Relaxed structures: P-3m1 MgBr2(0001) on P-3m1 SnSe2(0001)

1 cell of MgBr2(0001) on 1 of SnSe2(0001), with [1-210] along [11-20]; the film is strained by +0.3% and +0.3% in the plane and +0.3% along its normal. The learned potential PET-MAD placed the film on the substrate, for up to three pairs of terminations. DFT then relaxed up to 6 Å on each side of the interface, with the rest of the substrate held and the rest of the film rigid, and the same atoms of each slab alone.

The interface (6 Br, 3 Mg, 8 Se and 4 Sn atoms), relaxed in r2SCAN+rVV10:
21
Lattice="3.8345 0 0 -1.9172 3.3208 0 0 0 53.76" pbc="T T F"
Se 1.925 1.112 6.662
Sn 0.008 0.003 8.23
Se 0.005 2.217 9.803
Se 1.917 1.107 12.836
Sn 0 0 14.412
Se 0 2.214 15.987
Se 1.917 1.107 19.057
Sn 0 0 20.632
Se 0 2.214 22.208
Se 1.903 1.115 25.227
Sn 3.823 0.005 26.797
Se -0.014 2.217 28.365
Br -0.012 0.021 31.615
Mg -0.015 2.236 33.111
Br 1.906 1.13 34.601
Br -0.016 0.086 37.83
Mg -0.016 2.3 39.325
Br 1.901 1.193 40.82
Br -0.013 0.083 44.103
Mg -0.014 2.294 45.597
Br 1.904 1.19 47.098

The strained slab of P-3m1 MgBr2(0001) alone (6 Br and 3 Mg atoms), relaxed in r2SCAN+rVV10:
9
Lattice="3.8345 0 0 -1.9172 3.3208 0 0 0 28.8" pbc="T T F"
Br -0.006 0.081 6.662
Mg -0.009 2.297 8.163
Br 1.91 1.189 9.654
Br -0.016 0.086 12.87
Mg -0.016 2.3 14.365
Br 1.901 1.193 15.86
Br -0.013 0.083 19.143
Mg -0.014 2.294 20.637
Br 1.904 1.19 22.138
